Relaxed crystal structures

Cd4OF6 (P-42m), relaxed in r2SCAN:
{"group": "P-42m", "cell": {"a": 5.422, "c": 5.253}, "sites": [["Cd", "4n", 0.247, 0.247, 0.2317], ["O", "1a", 0, 0, 0], ["F", "1b", 0.5, 0.5, 0.5], ["F", "1d", 0.5, 0.5, 0], ["F", "2e", 0.5, 0, 0], ["F", "2f", 0.5, 0, 0.5]]}

Mn4OF6 (P42/nmc), relaxed in r2SCAN:
{"group": "P4_2/nmc", "origin": 1, "cell": {"a": 7.138, "c": 5.132}, "sites": [["Mn", "8g", 0, 0.2494, 0.1932], ["O", "2a", 0, 0, 0], ["F", "8f", 0.2914, 0.2914, 0], ["F", "4d", 0, 0.5, -0.0879]]}

Sc4CF6 (P42/nmc), relaxed in r2SCAN:
{"group": "P4_2/nmc", "origin": 1, "cell": {"a": 7.409, "c": 5.154}, "sites": [["Sc", "8g", 0, 0.2162, 0.252], ["C", "2a", 0, 0, 0], ["F", "8f", 0.2654, 0.2654, 0], ["F", "4d", 0, 0.5, 0.2009]]}

Y4CF6 (P42/nmc), relaxed in r2SCAN:
{"group": "P4_2/nmc", "origin": 1, "cell": {"a": 7.877, "c": 5.39}, "sites": [["Y", "8g", 0, 0.2258, 0.2443], ["C", "2a", 0, 0, 0], ["F", "8f", 0.2593, 0.2593, 0], ["F", "4d", 0, 0.5, 0.0195]]}

Sc4CF6 (P-43m), relaxed in r2SCAN:
{"group": "P-43m", "cell": {"a": 5.218}, "sites": [["Sc", "4e", 0.2292, 0.2292, 0.2292], ["C", "1a", 0, 0, 0], ["F", "3d", 0.5, 0, 0], ["F", "3c", 0, 0.5, 0.5]]}
